Relaxed point defects in TiNb2B6 (R-3m)

Each is one defect in a periodic cell, named by the atoms that it adds and removes. Nearby atoms may have rearranged, and its site needn't be the most stable one. Unless it was free, the lattice is the bulk crystal's, which may come from another functional.

One interstitial H atom (B42HNb14Ti7), relaxed in r2SCAN with the lattice free:
64
Lattice="-7.6278 -2.6423 0 6.1022 -5.2847 0 -18.3066 3.5231 10.5265" pbc="T T T"
Ti -3.048 -5.289 0.005
Ti -4.574 -2.642 0.005
Ti 1.525 -2.645 0.005
B -4.574 -6.168 1.603
B -1.524 -6.168 1.604
B -7.627 -4.406 1.59
B -4.575 -4.406 1.593
B -1.524 -4.406 1.589
B 1.527 -4.406 1.589
B -6.101 -3.526 1.603
B -3.049 -3.525 1.603
B 0.001 -3.526 1.604
B -9.151 -1.765 1.59
B -6.101 -1.763 1.589
B -3.049 -1.763 1.59
B -4.575 -0.883 1.604
B -1.524 -0.883 1.602
Nb -6.101 -5.287 3.271
Nb -3.049 -5.287 3.271
Nb -10.679 -2.644 3.27
Nb -7.625 -2.643 3.27
Nb -4.575 -2.644 3.271
Nb -1.523 -2.647 3.27
Nb -6.101 -0.002 3.27
B -10.695 -4.417 4.963
B -7.607 -4.416 4.963
B -15.253 -1.776 4.978
B -12.214 -1.759 4.978
B -6.091 -1.757 4.978
B -9.152 -1.742 4.963
B -10.677 0.879 4.982
B -9.151 -5.312 5.523
B -13.728 -2.645 5.542
B -10.7 -2.632 5.523
B -7.604 -2.631 5.523
B -4.579 -2.648 5.541
B -12.198 -0.004 5.541
B -9.153 0.003 5.541
H -9.152 -3.525 6.453
Nb -13.729 -4.406 7.249
Nb -15.253 -1.763 7.249
Nb -12.203 -1.764 7.249
Nb -9.152 -1.763 7.242
Nb -16.78 0.878 7.242
Nb -13.727 0.879 7.242
Nb -18.305 -1.764 7.252
B -18.302 -3.525 8.919
B -15.255 -3.523 8.919
B -16.779 -2.642 8.935
B -13.728 -2.645 8.93
B -10.673 -2.647 8.931
B -19.832 -0.886 8.919
B -16.781 -0.88 8.919
B -13.726 -0.883 8.919
B -21.361 -0.005 8.931
B -18.307 -0.003 8.935
B -15.254 0.003 8.931
B -12.201 -0.004 8.935
B -18.306 1.757 8.919
B -15.254 1.759 8.976
Ti -18.305 -1.764 10.524
Ti -15.254 -1.764 10.522
Ti -12.203 -1.764 10.522
Ti -19.831 0.878 10.522
